Relaxed point defects in LuNiB4 (Cmmm)

Each is one defect in a periodic cell, named by the atoms that it adds and removes. Nearby atoms may have rearranged, and its site needn't be the most stable one. Unless it was free, the lattice is the bulk crystal's, which may come from another functional.

One interstitial H atom (B16HLu4Ni4), relaxed in r2SCAN with the lattice free:
25
Lattice="0 0 -6.7021 -7.215 -0.0039 6.7021 -10.82 4.604 10.0531" pbc="T T T"
B -2.68 -0.001 -1.698
Ni -5.917 0.036 -0.005
B -8.798 1.413 1.634
B -2.686 0.001 1.662
B -7.183 0.857 1.666
B -5.58 1.446 1.651
H -8.994 2.297 2.704
Ni -5.922 0.043 3.316
Lu -7.134 2.788 3.36
B -7.197 0.847 5.012
B -8.804 1.432 5.038
B -5.585 1.434 5.016
B -12.402 3.16 5.016
B -9.183 3.162 5.038
B -10.79 3.748 5.012
Lu -10.78 1.834 6.697
Lu -7.208 2.761 6.697
Ni -12.07 4.558 6.697
B -9.19 3.181 8.336
B -12.408 3.149 8.353
B -10.804 3.737 8.368
B -15.302 4.593 8.364
Ni -12.065 4.552 10.018
Lu -10.854 1.807 10.062
B -15.308 4.596 11.706
